Relaxed point defects in InGaP2 (P-4m2)

Each is one defect in a periodic cell, named by the atoms that it adds and removes. Nearby atoms may have rearranged, and its site needn't be the most stable one. Unless it was free, the lattice is the bulk crystal's, which may come from another functional.

Mn in place of one In atom (Ga12In11MnP24, charge +4, atomic moments summing to 2.4 μB), relaxed in r2SCAN:
48
Lattice="-4.002 -8.0039 -5.7177 4.002 -8.0039 5.7177 -8.0039 4.002 5.7177" pbc="T T T"
Ga -2.013 -6.051 -2.875
Ga -6.035 -6.045 -2.877
P -1.989 -11.96 -1.561
P -6.011 -8.012 -1.551
P -6.056 -4.03 -1.581
P -2.034 -4.048 -1.565
P -1.992 -8.005 -1.53
In -3.991 -11.989 -0.034
In -4.008 -8.012 -0.017
In 0.015 -7.999 0.024
In -8.061 -4.018 -0.026
In -4.043 -4.02 -0.037
In -0.025 -3.983 -0.023
Mn -0.011 -0.002 0.005
P -0.023 -14.169 1.446
P 0.01 -1.839 1.442
P -4.017 -10.026 1.621
P 0.022 -10.027 1.58
P -7.992 -6.005 1.565
P -3.981 -6.01 1.582
P 0.046 -5.975 1.578
P -8.015 -2.012 1.555
P -4.013 -2.015 1.558
Ga -1.955 -5.984 2.845
Ga -2.003 -1.957 2.813
Ga -6.05 -9.97 2.873
Ga -1.98 -10.006 2.859
Ga -9.982 -5.954 2.852
Ga -5.981 -6 2.861
Ga -6.011 -2.016 2.852
P -1.968 -3.965 4.125
P -5.987 -7.993 4.178
P -1.925 -7.991 4.155
P -6.013 -4.006 4.166
P -6.026 -0.017 4.162
P -6.206 -12.009 4.256
P 2.188 -8.005 4.254
In -3.978 -3.99 5.649
In -7.991 -8.027 5.708
In -3.952 -8.017 5.668
In 0.062 -7.996 5.723
In -4.021 0.006 5.678
P -4.01 -6.005 7.262
P -0.041 -5.97 7.308
P -4.006 -1.999 7.276
Ga -5.981 -6.051 8.59
Ga -2.062 -6.036 8.587
Ga -5.969 -1.955 8.603

Mn in place of one In atom (Ga12In11MnP24, charge +2, atomic moments summing to 2.4 μB), loosely relaxed in r2SCAN:
48
Lattice="-4.002 -8.0039 -5.7177 4.002 -8.0039 5.7177 -8.0039 4.002 5.7177" pbc="T T T"
Ga -6.059 -6.047 -2.86
P -2.002 -11.967 -1.561
P -6.011 -8.013 -1.552
P -6.05 -4.026 -1.583
P -2.045 -4.045 -1.567
P -2.004 -8.006 -1.532
In -3.995 -11.989 0.006
In -4.016 -8.014 0.022
In -8.052 -4.012 0.007
In -4.043 -4.017 -0.003
P -0.028 -14.168 1.447
P 0.008 -1.839 1.444
P -7.987 -6.007 1.544
P -8.01 -2.01 1.54
P -4.011 -2.009 1.534
P -4.019 -10.02 1.59
P 0.022 -10.03 1.574
P -3.987 -6.007 1.553
P 0.036 -5.973 1.575
Ga -9.962 -5.956 2.847
Ga -10.003 -2.051 2.832
Ga -2.019 -1.963 2.832
Ga -6.047 -9.964 2.864
Ga -1.996 -10.007 2.862
Ga -5.978 -5.993 2.857
Ga -1.98 -5.983 2.854
Ga -6.007 -2.016 2.852
P -1.933 -7.994 4.149
P -1.965 -3.97 4.13
P -5.976 -7.99 4.171
P -6.002 -4.003 4.162
P -6.014 -0.016 4.158
P -6.206 -12.006 4.256
P 2.181 -8.007 4.254
In -7.984 -8.032 5.691
In -3.951 -8.017 5.704
Mn 3.991 -8.007 5.715
In -7.986 -3.997 5.725
In -3.974 -3.995 5.684
In -8.023 0.023 5.68
In -4.017 0.004 5.712
In 0.05 -7.991 5.75
P -4 -6.003 7.246
P -0.041 -5.979 7.28
P -4.004 -2.004 7.257
Ga -5.962 -6.055 8.573
Ga -2.058 -6.034 8.59
Ga -5.955 -1.956 8.589

Mn in place of one In atom (Ga12In11MnP24, atomic moments summing to 3.7 μB), relaxed in r2SCAN:
48
Lattice="-4.002 -8.0039 -5.7177 4.002 -8.0039 5.7177 -8.0039 4.002 5.7177" pbc="T T T"
Ga -6.02 -6.013 -2.858
P -2.001 -12.009 -1.568
P -6.012 -4.008 -1.558
P -2.018 -3.997 -1.57
P -6.016 -7.998 -1.539
P -1.995 -7.998 -1.541
In -3.99 -12.008 0.002
In -4.006 -8.011 0.009
In -8.059 -4.01 -0.039
In -4.01 -3.995 0
Mn -0.006 -0.001 0.01
P -0.02 -14.155 1.531
P 0.006 -10.042 1.544
P -8.005 -5.994 1.545
P -4.007 -6.001 1.548
P 0.007 -5.956 1.54
P -8.007 -2.017 1.535
P -4.004 -1.984 1.539
P 0.01 -1.857 1.527
P -4.007 -10.013 1.557
Ga -1.999 -5.998 2.849
Ga -10.007 -2.018 2.844
Ga -6.01 -2.003 2.849
Ga -6.01 -10.045 2.879
Ga -1.999 -10.009 2.858
Ga -9.996 -5.984 2.858
Ga -6.008 -6.01 2.861
Ga -2.002 -1.972 2.851
P -1.98 -3.99 4.145
P -6.118 -12.028 4.218
P -5.997 -8.023 4.163
P -1.981 -8.002 4.157
P 2.112 -7.996 4.208
P -6.002 -4.004 4.162
P -6.003 0.007 4.151
In -8 -8.081 5.705
In -3.988 -8.008 5.715
In 0.058 -7.999 5.682
In -7.996 -4 5.725
In -3.987 -4 5.705
In -4.017 -0.004 5.728
In -8.01 0.078 5.689
P -3.994 -5.999 7.258
P -0.005 -6.014 7.255
P -3.999 -2.01 7.27
Ga -5.987 -5.979 8.579
Ga -1.998 -5.98 8.578
Ga -5.995 -2.018 8.58

Mn in place of one In atom (Ga12In11MnP24, charge -2, atomic moments summing to 3.8 μB), relaxed in r2SCAN:
48
Lattice="-4.002 -8.0039 -5.7177 4.002 -8.0039 5.7177 -8.0039 4.002 5.7177" pbc="T T T"
Ga -2.045 -10.016 -2.869
Ga -5.952 -6.005 -2.876
Ga -2.049 -5.994 -2.872
P -1.99 -12.029 -1.563
P -6.007 -8.003 -1.557
P -2.004 -8.004 -1.572
P -6.004 -4 -1.551
P -1.997 -3.982 -1.564
In -0.011 -12.068 0.037
In -3.978 -12.023 -0.001
In -3.995 -8.005 -0.012
In -0.018 -8.007 -0.005
In -8.054 -3.997 -0.04
In -3.989 -3.983 -0.003
In -0.022 -3.937 0.039
Mn -0.001 -0.005 0.002
P -0.001 -14.128 1.489
P -3.992 -10.004 1.54
P -0.007 -10.016 1.536
P -8.016 -5.989 1.541
P -3.998 -6 1.545
P -0.009 -5.993 1.529
P -8.014 -2.01 1.547
P -0.002 -1.881 1.498
P -3.991 -1.982 1.553
Ga -6.011 -6.012 2.849
Ga -6.006 -1.987 2.846
Ga -1.949 -1.998 2.849
Ga -5.998 -10.046 2.866
Ga -1.988 -10.004 2.87
Ga 1.99 -9.962 2.888
Ga -1.986 -6.017 2.869
Ga 1.991 -6.044 2.883
P -6.099 -12.009 4.196
P -6.018 -8.017 4.158
P -1.995 -8.008 4.174
P 2.104 -8.001 4.2
P -6.005 -3.999 4.159
P -1.991 -4.011 4.157
P -6.025 0.013 4.165
In -4.008 -8.004 5.716
In 0.072 -8.003 5.683
In -3.991 -4.005 5.715
In -4.009 0.003 5.712
P -4.004 -6.003 7.273
P 0.018 -6.024 7.262
P -4.005 -2.002 7.266
Ga -1.989 -5.969 8.581

Mn in place of one In atom (Ga12In11MnP24, charge -4, atomic moments summing to 2.8 μB), loosely relaxed in r2SCAN:
48
Lattice="-4.002 -8.0039 -5.7177 4.002 -8.0039 5.7177 -8.0039 4.002 5.7177" pbc="T T T"
Ga -2.05 -10.021 -2.87
Ga -5.915 -6 -2.878
Ga -2.063 -5.98 -2.868
P -1.994 -12.043 -1.578
P -5.997 -8.001 -1.561
P -2.005 -8.008 -1.58
P -5.993 -3.994 -1.563
P -1.987 -3.95 -1.569
In -8.056 -3.992 -0.058
In -0.022 -12.088 0.047
In -3.976 -12.025 0.002
In -3.991 -8.011 -0.006
In -0.023 -8.01 0.001
In -3.984 -3.977 -0.009
In -0.012 -3.92 0.05
P 0.008 -14.168 1.466
P -0.002 -10.013 1.54
P -8.027 -5.993 1.531
P -4.012 -5.998 1.542
P -0.026 -6 1.536
P -8.023 -2.008 1.546
P 0.018 -1.85 1.476
P -3.996 -10.011 1.552
P -3.983 -1.981 1.557
Ga -1.918 -1.991 2.842
Ga -6.014 -10.075 2.892
Ga -1.988 -10.005 2.858
Ga 2.011 -9.923 2.889
Ga 1.985 -6.065 2.884
Ga -6.027 -6.018 2.861
Ga -2.005 -6.02 2.875
Ga -6.006 -1.985 2.855
P -6.144 -12.019 4.232
P -6.032 -8.022 4.157
P -1.998 -8.012 4.169
P 2.129 -7.988 4.224
P -6.015 -4.003 4.155
P -1.989 -4.011 4.152
P -6.026 0.013 4.159
In -4.011 -8.006 5.712
In 0.081 -7.995 5.681
In -3.992 -4.009 5.708
In -4.002 -0.005 5.707
P -3.996 -6.002 7.266
P 0.031 -6.016 7.281
P -4.024 -2.009 7.259
Ga -1.98 -5.955 8.605
Mn -4.01 -4.01 11.42

Mn in place of one In atom (Ga12In11MnP24, charge -3, atomic moments summing to 3.4 μB), loosely relaxed in r2SCAN:
48
Lattice="-4.002 -8.0039 -5.7177 4.002 -8.0039 5.7177 -8.0039 4.002 5.7177" pbc="T T T"
Ga -2.049 -10.017 -2.871
Ga -5.935 -6.003 -2.874
Ga -2.048 -5.989 -2.872
P -1.985 -12.033 -1.569
P -6.009 -8.004 -1.553
P -1.994 -8.001 -1.57
P -6.002 -3.997 -1.551
P -1.986 -3.977 -1.563
In -0.013 -12.074 0.045
In -3.977 -12.023 -0.002
In -3.993 -8.009 -0.01
In -0.008 -8.001 -0.002
In -8.051 -3.997 -0.038
In -3.987 -3.983 -0.003
In -0.007 -3.933 0.039
P 0.007 -14.136 1.482
P -3.995 -10.01 1.546
P -0.007 -10.01 1.531
P -8.022 -5.996 1.543
P -4.002 -6.001 1.547
P -0.007 -5.992 1.533
P -8.018 -2.003 1.548
P 0.009 -1.875 1.481
P -3.988 -1.985 1.555
Ga -6.005 -1.988 2.846
Ga -1.936 -1.997 2.842
Ga -6.007 -10.055 2.885
Ga -1.986 -10.007 2.863
Ga 1.995 -9.955 2.883
Ga 1.996 -6.053 2.884
Ga -6.02 -6.015 2.855
Ga -1.987 -6.014 2.87
P -6.102 -12.014 4.212
P -6.034 -8.013 4.154
P -1.998 -8.008 4.168
P 2.1 -8.003 4.201
P -6.01 -4 4.15
P -1.998 -4.009 4.165
P -6.027 0.008 4.152
In -4.018 -8.005 5.71
In 0.067 -7.996 5.686
Mn 3.995 -8.012 5.711
In -4.002 -4.007 5.717
In -4.015 0.002 5.71
P -4.005 -6.01 7.267
P 0.02 -6.015 7.274
P -4.012 -1.998 7.26
Ga -1.991 -5.962 8.594

Mn in place of one In atom (Ga12In11MnP24, charge -1, atomic moments summing to 4.4 μB), loosely relaxed in r2SCAN:
48
Lattice="-4.002 -8.0039 -5.7177 4.002 -8.0039 5.7177 -8.0039 4.002 5.7177" pbc="T T T"
Ga -2.034 -10.009 -2.879
Ga -5.975 -6.002 -2.886
Ga -2.039 -6.002 -2.879
P -1.99 -12.011 -1.557
P -6.006 -8.003 -1.557
P -2.002 -8.007 -1.555
P -6.014 -4.005 -1.557
P -2.007 -4 -1.558
In -3.987 -12.012 -0.001
In -4.005 -8.008 -0.003
In -0.001 -8.005 -0.003
Mn -12 -4.003 0.006
In -8.055 -4.004 -0.032
In -4.009 -3.993 -0.004
In -0.008 -3.96 0.019
P -0.003 -14.095 1.492
P 0.008 -10.011 1.548
P -8.014 -5.998 1.543
P -4.008 -6.001 1.546
P 0.007 -5.999 1.548
P -8.018 -2.007 1.541
P -0.002 -1.911 1.496
P -4 -10.007 1.553
P -3.999 -1.998 1.552
Ga -6.013 -1.995 2.845
Ga -1.967 -2 2.839
Ga -6.007 -10.041 2.871
Ga -1.992 -10.006 2.858
Ga 2.006 -9.972 2.882
Ga -6.013 -6.008 2.856
Ga -1.997 -6.006 2.851
Ga 2.008 -6.036 2.88
P -6.104 -12.008 4.209
P -5.995 -8.014 4.157
P -1.981 -8.002 4.164
P 2.104 -8.003 4.221
P -6 -3.999 4.158
P -1.991 -4.004 4.159
P -6.018 0.002 4.161
In -7.991 -8.046 5.734
In -3.99 -8.005 5.713
In 0.055 -8.003 5.701
In -3.994 -4.001 5.713
In -4.009 0.005 5.709
P -4.003 -6.004 7.26
P -0.001 -6.003 7.268
P -4.003 -1.995 7.257
Ga -2.005 -5.976 8.59

Mn in place of one In atom (Ga12In11MnP24, charge +1, atomic moments summing to 3.1 μB), relaxed in r2SCAN:
48
Lattice="-4.002 -8.0039 -5.7177 4.002 -8.0039 5.7177 -8.0039 4.002 5.7177" pbc="T T T"
Ga -2.004 -6.029 -2.855
Ga -1.995 -9.975 -2.849
Ga -6.027 -6.017 -2.846
P -1.991 -12.001 -1.557
P -2.037 -4.014 -1.555
P -6.011 -7.995 -1.538
P -2.004 -8.003 -1.526
P -6.064 -4.011 -1.548
In -3.984 -12.002 0.005
In -4.012 -8.009 0.025
In -8.107 -4.007 -0.001
In -4.042 -4.004 0.008
In -0.016 -3.933 -0.018
Mn -0.005 -0.004 0.009
P -0.014 -14.17 1.513
P -8.02 -6.002 1.55
P -8.024 -2.001 1.536
P -4.004 -2 1.548
P -0.009 -1.843 1.513
P -3.998 -10.017 1.572
P 0.014 -10.042 1.555
P -3.995 -6 1.561
P 0.032 -5.968 1.554
Ga -6.027 -10.003 2.843
Ga -6.019 -2 2.846
Ga -1.989 -10.013 2.867
Ga -6.002 -6.004 2.857
Ga -1.974 -5.989 2.854
Ga -2.013 -1.973 2.87
P -1.97 -3.988 4.148
P -6.025 0.007 4.147
P -6.203 -12.011 4.189
P -5.982 -8.016 4.156
P -1.916 -8 4.153
P 2.189 -8.013 4.195
P -6.005 -4 4.151
In -7.98 -8.076 5.704
In -3.952 -8.017 5.688
In 0.102 -8.004 5.728
In -7.99 -4.003 5.722
In -3.989 -3.997 5.685
In -4.027 0.015 5.705
P -4.002 -6.009 7.227
P -3.998 -1.996 7.237
P -0.008 -5.998 7.269
Ga -5.972 -6.034 8.562
Ga -2.038 -6.01 8.554
Ga -5.958 -1.987 8.567

Ca in place of one In atom (CaGa12In11P24, charge -1), loosely relaxed in r2SCAN:
48
Lattice="-4.002 -8.0039 -5.7177 4.002 -8.0039 5.7177 -8.0039 4.002 5.7177" pbc="T T T"
Ca -4.001 -8.002 -5.706
Ga -1.999 -10.049 -2.803
Ga -5.996 -5.964 -2.815
Ga -1.988 -5.947 -2.8
P -1.98 -7.996 -1.554
P -1.979 -12.06 -1.537
P -6.009 -7.995 -1.536
P -6.014 -3.97 -1.512
P -1.979 -3.95 -1.514
In 0.007 -12.059 0.018
In -8.011 -7.993 -0.002
In -3.983 -7.984 -0.022
In 0 -8.005 0.002
In -8.041 -3.986 -0.009
In -3.994 -3.983 0.012
In 0.015 -3.949 0.027
P -3.975 -9.993 1.499
P -0.02 -10.022 1.505
P -4.017 -5.997 1.548
P -0.032 -5.989 1.508
P -8.027 -5.994 1.554
P -8.021 -1.99 1.558
P -3.993 -1.987 1.564
P 0.017 -13.904 1.699
P 0.005 -2.097 1.701
Ga -5.971 -10.016 2.797
Ga -1.998 -10.01 2.845
Ga 1.96 -6.011 2.806
Ga -6.022 -6.009 2.855
Ga -2.01 -6.003 2.85
Ga -6.009 -1.991 2.852
Ga -2.001 -2.031 2.912
P -5.907 -12.011 4.023
P 1.917 -8.014 4.015
P -6.012 -8.027 4.143
P -2.009 -8.009 4.147
P -6.008 -4.002 4.156
P -2.024 -4.034 4.2
P -6.005 0.015 4.154
In -4.008 -8.015 5.694
In 0.031 -8.023 5.662
In -4.022 -4.02 5.732
In 0.013 -4.021 5.709
P 0.049 -6.034 7.233
P -4.012 -1.995 7.243
P -4.003 -6.029 7.252
Ga -6.035 -6.012 8.527
Ga -1.953 -6.007 8.52

Ca in place of one In atom (CaGa12In11P24, charge +1, atomic moments summing to 1.1 μB), loosely relaxed in r2SCAN:
48
Lattice="-4.002 -8.0039 -5.7177 4.002 -8.0039 5.7177 -8.0039 4.002 5.7177" pbc="T T T"
Ga -6.012 -5.968 -2.793
P -1.969 -12.047 -1.544
P -5.989 -7.994 -1.529
P -1.976 -8.005 -1.532
P -6.044 -3.97 -1.503
P -1.996 -3.961 -1.512
In -3.971 -12.014 -0.005
In -8.002 -7.986 -0.006
In -3.98 -7.995 0.001
In -8.098 -3.993 -0.004
In -4.017 -3.99 0.01
P -3.974 -10.008 1.52
P -0.015 -10.045 1.515
P -7.992 -5.996 1.548
P -3.99 -5.995 1.543
P -0.007 -5.981 1.517
P -8.001 -1.994 1.551
P -3.982 -2.003 1.571
P 0.033 -13.852 1.741
P 0.03 -2.14 1.731
Ga -5.965 -10.037 2.83
Ga -1.998 -10.028 2.848
Ga -5.99 -6.001 2.848
Ga -1.991 -5.982 2.848
Ga -9.938 -6.019 2.909
Ga -9.939 -1.975 2.926
Ga -6.006 -2.001 2.854
Ga -2.006 -2.016 2.925
P 1.712 -8.01 3.882
P -6.047 -12.012 4.106
P -5.969 -8.023 4.121
P -1.997 -8.006 4.126
P -5.981 0.009 4.139
P -5.984 -4.005 4.153
P -1.991 -4.029 4.199
In -7.952 -8.062 5.67
In -3.992 -8.02 5.701
In -0.037 -8.012 5.74
Ca 3.748 -7.996 5.742
In -7.974 -4.01 5.704
In -4.008 -4.011 5.718
In -7.965 0.053 5.687
P -3.979 -6.021 7.235
P -3.97 -1.993 7.226
P 0.04 -6.003 7.261
Ga -5.995 -6.08 8.481
Ga -5.977 -1.944 8.478
Ga -1.973 -5.991 8.554

Ca in place of one In atom (CaGa12In11P24, charge +3), relaxed in r2SCAN:
48
Lattice="-4.002 -8.0039 -5.7177 4.002 -8.0039 5.7177 -8.0039 4.002 5.7177" pbc="T T T"
Ga -2.088 -9.893 -2.954
Ga -6.098 -5.992 -2.86
P -2.046 -11.75 -1.607
P -6.024 -7.975 -1.551
P -5.808 -4 -1.6
P -1.994 -8.002 -1.53
P -1.935 -4.085 -1.444
Ca -11.268 -4.176 -0.264
In -0.108 -12.003 -0.081
In -7.769 -4.148 -0.083
In -4.006 -11.827 -0.048
In -4.015 -7.827 -0.034
In 0.034 -8.006 0.054
In -3.956 -3.94 0.093
In 0.063 -4.042 0.217
P -0.715 -14.204 0.97
P -7.991 -2.088 1.427
P -3.925 -9.841 1.484
P -8.045 -6.043 1.522
P -0.035 -10.055 1.551
P -4 -5.94 1.615
P -4.016 -1.931 1.635
P -0.098 -1.948 1.555
P 0.041 -6.079 1.695
Ga -5.942 -9.994 2.656
Ga -1.997 -9.99 2.881
Ga -6.042 -6.094 2.857
Ga -1.995 -5.968 2.918
Ga -6.036 -2.153 2.863
Ga -1.997 -1.993 2.925
Ga 1.992 -5.812 3.057
Ga -9.588 -2.053 3.096
P -5.34 -12.302 3.462
P -6.056 -8.126 4.144
P -1.959 -7.982 4.193
P -6.043 -4.115 4.167
P -2.047 -3.98 4.221
P -6.061 -0.222 4.247
P 2.174 -7.206 5
In -4.031 -8.075 5.618
In -4.063 -3.973 5.724
In -3.996 -0.06 5.737
In -0.047 -7.966 5.818
P -4.119 -6.07 7.193
P -4.067 -2.04 7.34
P -0.264 -5.513 7.66
Ga -6.057 -6.523 8.315
Ga -2.305 -6.409 8.583

Ca in place of one In atom (CaGa12In11P24, atomic moments summing to 0.5 μB), loosely relaxed in r2SCAN:
48
Lattice="-4.002 -8.0039 -5.7177 4.002 -8.0039 5.7177 -8.0039 4.002 5.7177" pbc="T T T"
Ca -3.983 -8.017 -5.582
Ga -6.048 -5.972 -2.815
Ga -1.966 -5.95 -2.8
P -1.99 -7.992 -1.551
P -1.978 -12.059 -1.539
P -6.012 -7.999 -1.545
P -6.025 -3.972 -1.518
P -1.995 -3.945 -1.517
In -3.994 -7.991 -0.02
In -8.058 -3.985 -0.023
In -4.008 -3.99 0.006
P -3.982 -9.999 1.502
P -0.006 -10.012 1.526
P -8.017 -5.994 1.54
P -4.012 -5.998 1.535
P -0.014 -5.996 1.529
P -8.023 -1.987 1.543
P -4.006 -1.986 1.547
P 0.001 -13.805 1.742
P 0.003 -2.217 1.763
Ga -5.979 -10.018 2.801
Ga -2.005 -10.017 2.835
Ga -6.015 -6.004 2.843
Ga -2.013 -6.004 2.841
Ga -6.017 -1.994 2.841
Ga -9.958 -6.033 2.921
Ga -2.05 -2.032 2.917
P -5.96 -12.006 4.049
P -5.992 -8.019 4.126
P -2.003 -8.012 4.135
P 1.975 -8.008 4.064
P -6.003 -4 4.141
P -5.993 0.015 4.134
P -2.02 -4.043 4.198
In 0.031 -8.019 5.646
In -7.976 -8.023 5.687
In -3.999 -8.008 5.689
In -7.992 -4.002 5.704
In -4.027 -4.017 5.725
In 0.015 -4.015 5.707
In -7.981 0.018 5.69
In -4.014 0.007 5.713
P -4.003 -6.024 7.241
P 0.024 -6.031 7.226
P -4.004 -1.995 7.234
Ga -6.013 -5.995 8.536
Ga -1.974 -5.993 8.521
Ga -6.013 -2.02 8.529

Ca in place of one In atom (CaGa12In11P24, charge +2, atomic moments summing to 0.5 μB), relaxed in r2SCAN:
48
Lattice="-4.002 -8.0039 -5.7177 4.002 -8.0039 5.7177 -8.0039 4.002 5.7177" pbc="T T T"
Ga -2.089 -10.031 -2.959
Ga -6.299 -6.113 -2.951
P -5.908 -4.105 -1.704
P -2.073 -11.843 -1.589
P -6.038 -8.052 -1.607
P -2.004 -8.002 -1.579
P -1.951 -3.998 -1.413
In -7.935 -4.139 -0.264
In -4.05 -7.981 -0.039
In -4.06 -4.067 0.031
P -0.983 -14.08 0.794
Ca -10.759 -3.598 1.044
P -7.968 -2.081 1.442
P -0.039 -10.079 1.525
P -4.005 -9.996 1.488
P -8.049 -5.991 1.483
P -3.991 -2.042 1.528
P -0.092 -1.91 1.494
P 0.07 -6.066 1.637
P -3.996 -6.045 1.561
Ga -5.977 -10.064 2.815
Ga -2.05 -10.057 2.821
Ga -6.035 -6.03 2.809
Ga -5.965 -2.027 2.839
Ga -1.982 -6.042 2.871
Ga -1.988 -2.085 2.862
Ga -9.385 -1.948 3.28
P -6.134 -11.992 4.149
P -1.916 -8.073 4.13
P -5.96 -8.036 4.106
P -6.026 -4.033 4.114
P -2.041 -4.056 4.174
P -6.034 -0.038 4.159
P 2.319 -7.299 4.908
In -8.018 -7.951 5.524
In -3.948 -8.02 5.65
In -7.939 -4.015 5.74
In -4.055 -3.986 5.693
In -0.051 -4.022 5.723
In -4.013 -0.03 5.693
In 0.015 -8.004 5.784
In -7.867 0.018 5.88
P -4.051 -6.017 7.231
P -0.299 -6.003 7.281
P -3.999 -2.011 7.266
Ga -6.019 -6.487 8.269
Ga -2.159 -6 8.666
Ga -5.91 -1.874 8.665

Cu in place of one Ga atom (CuGa11In12P24, charge -2), loosely relaxed in r2SCAN:
48
Lattice="-4.002 -8.0039 -5.7177 4.002 -8.0039 5.7177 -8.0039 4.002 5.7177" pbc="T T T"
Ga -5.961 -6.001 -2.907
Cu -1.998 -6.005 -2.857
Ga -2.001 -9.966 -2.806
P -2 -12.01 -1.558
P -5.995 -7.998 -1.551
P -1.998 -7.94 -1.617
P -1.998 -4.066 -1.618
P -6.001 -4.01 -1.557
In -0.019 -15.947 0.049
In -0.017 -12.062 0.044
In -3.998 -12.008 0.002
In -8.001 -7.99 -0.006
In -3.94 -8.013 -0.039
In -0.058 -8.025 -0.036
In -3.944 -3.983 -0.045
In -0.059 -3.972 -0.036
In -7.975 -3.948 0.039
P 0.004 -10.005 1.547
P -4.004 -5.999 1.528
P -0.006 -5.998 1.519
P 0.07 -14.004 1.617
P -4.015 -10.001 1.553
P -8.005 -6 1.557
P -8.068 -2.002 1.612
P -4 -1.999 1.551
P 0.014 -1.994 1.553
Ga -2.002 -6.004 2.835
Ga -6.038 -1.999 2.812
Ga -1.99 -1.988 2.849
Ga -6.009 -10.011 2.88
Ga -1.994 -10.015 2.855
Ga 1.99 -10.047 2.906
Ga -5.997 -6.007 2.861
Ga 1.979 -6.006 2.853
P -6.007 -12.005 4.198
P -6.006 -8.007 4.185
P -2.006 -7.999 4.158
P 2.003 -8.003 4.159
P -6.007 -3.998 4.165
P -2.001 -4.002 4.161
P -6.01 -0.002 4.169
In 0.003 -8.001 5.714
In -4.009 -4.012 5.718
In -3.99 -8.061 5.759
P -4.012 -6.006 7.274
P -0.013 -6.001 7.276
P -4.007 -1.998 7.266
Ga -2.013 -5.995 8.592

Cu in place of one Ga atom (CuGa11In12P24, atomic moments summing to 1.3 μB), loosely relaxed in r2SCAN:
48
Lattice="-4.002 -8.0039 -5.7177 4.002 -8.0039 5.7177 -8.0039 4.002 5.7177" pbc="T T T"
In -3.988 -7.974 -5.684
Ga -6.024 -5.996 -2.843
P -2.032 -7.958 -1.63
P -2.022 -4.051 -1.639
P -1.999 -12.014 -1.536
P -6.018 -8.006 -1.541
P -6.016 -3.993 -1.543
In 0.011 -12.036 0.029
In -8.011 -8.001 0.009
In -3.982 -8.003 -0.026
In -7.991 -3.964 0.044
In -3.976 -4.003 -0.032
P -4.003 -9.996 1.549
P -0.013 -9.988 1.532
P -4.005 -6.003 1.536
P -0.012 -6.002 1.535
P -3.972 -2.006 1.532
P -0.013 -2.018 1.542
P -8 -6.002 1.566
P -8.026 -1.995 1.649
P 0.02 -14.003 1.67
Ga -10.01 -6.002 2.846
Ga 1.989 -6.008 2.843
Cu -9.998 -2.005 2.809
Ga -5.976 -1.998 2.824
Ga -5.999 -10.005 2.87
Ga -2.002 -10.004 2.865
Ga -5.994 -6.007 2.865
Ga -2.014 -6.004 2.852
Ga -2 -1.996 2.869
P -5.993 -11.995 4.192
P -5.995 -8.011 4.186
P -2.002 -8.003 4.166
P 2.015 -8.005 4.176
P -5.992 -3.997 4.156
P -2.001 -4.004 4.163
P -5.995 -0.003 4.161
In 0.001 -7.999 5.717
In -8.029 -3.988 5.655
In -4.002 -4.002 5.719
In -0.008 -4 5.728
In -8.033 -0.009 5.658
In -3.989 -8.037 5.751
P -3.997 -6 7.272
P -0.014 -6 7.269
P -4.005 -2.001 7.279
Ga -6.005 -6.01 8.56
Ga -2.004 -5.994 8.597

Cu in place of one Ga atom (CuGa11In12P24, charge +2, atomic moments summing to 1.2 μB), relaxed in r2SCAN:
48
Lattice="-4.002 -8.0039 -5.7177 4.002 -8.0039 5.7177 -8.0039 4.002 5.7177" pbc="T T T"
Ga -6.02 -5.999 -2.85
P -6.013 -8.008 -1.567
P -2.029 -7.941 -1.645
P -2.011 -4.058 -1.643
P -5.998 -3.994 -1.555
P -2.015 -12.009 -1.544
In -7.997 -8.006 0.018
In -4.001 -7.994 -0.017
In -7.994 -3.977 0.034
In -3.989 -4.016 -0.009
P -3.992 -9.996 1.54
P -0.016 -10.002 1.544
P -4.004 -6.009 1.543
P -3.995 -2.006 1.529
P -0.022 -2.002 1.545
P -7.995 -5.999 1.575
P -0.017 -6.008 1.553
P 0.039 -14.002 1.652
P -8.044 -1.998 1.676
Ga -10.014 -6.006 2.822
Cu -10.01 -1.998 2.819
Ga -5.983 -9.996 2.869
Ga -2.009 -10 2.867
Ga -5.993 -6.005 2.873
Ga -2.021 -6.009 2.87
Ga -5.975 -2.001 2.87
Ga -2.016 -2.005 2.867
P -5.981 -11.991 4.185
P -5.996 -8.008 4.189
P -2.003 -8.013 4.172
P 2.003 -8.005 4.17
P -5.998 -4.007 4.172
P -2.008 -4.004 4.155
P -5.991 0.003 4.171
In -7.989 -11.986 5.712
In -8.002 -8.022 5.711
In -4 -8.017 5.738
In -0.002 -8 5.717
In -8.03 -3.99 5.664
In -3.994 -3.997 5.723
In -0.018 -3.997 5.723
In -8.026 -0.012 5.674
P -3.984 -6.001 7.292
P 0 -5.999 7.259
P -3.993 -2 7.296
Ga -5.999 -6.001 8.538
Ga -6.008 -2.005 8.545
Ga -1.98 -5.998 8.599

Cu in place of one Ga atom (CuGa11In12P24, charge +4), loosely relaxed in r2SCAN:
48
Lattice="-4.002 -8.0039 -5.7177 4.002 -8.0039 5.7177 -8.0039 4.002 5.7177" pbc="T T T"
P -3.814 -6.587 -3.503
Ga -6.053 -6.077 -2.676
P -2.58 -7.811 -2.172
P -2.088 -3.895 -1.708
P -2.084 -11.91 -1.621
P -6.079 -8.129 -1.497
P -5.974 -4.026 -1.528
In -4.011 -12.008 0.032
In -4.057 -7.985 0.041
In -7.939 -3.965 0.046
In -3.976 -3.986 0.022
P -0.116 -2.076 1.424
P -3.966 -10.001 1.545
P -7.985 -6.006 1.542
P -3.984 -5.99 1.546
P -3.965 -2.001 1.542
P -0.022 -10.044 1.604
P -0.04 -5.941 1.562
P -7.934 -2.006 1.677
Ga -10.081 -6.007 2.633
Ga -5.972 -10.025 2.839
Ga -5.978 -6.042 2.843
Ga -2.037 -10.024 2.908
Ga -2.028 -6.04 2.903
Ga -2.015 -2.072 2.867
Ga -5.906 -2.016 2.866
Cu -9.788 -1.762 2.862
P -6.006 -4.032 4.139
P -5.994 -0.005 4.13
P -5.92 -11.986 4.185
P -5.916 -8.036 4.159
P -1.98 -8.04 4.208
P 2.018 -7.879 4.191
P -1.992 -4.045 4.182
In -7.998 -7.659 5.421
In -8.059 -0.063 5.568
In -7.935 -11.999 5.675
In 0.025 -7.99 5.747
In -3.988 -3.997 5.703
In -3.968 -7.986 5.789
In -4.073 -0.035 5.76
In -7.742 -3.979 5.917
P -3.954 -5.963 7.316
P 0.083 -5.999 7.298
P -3.99 -2.018 7.301
Ga -1.925 -5.987 8.589
Ga -5.947 -5.844 8.584
Ga -6 -1.929 8.554
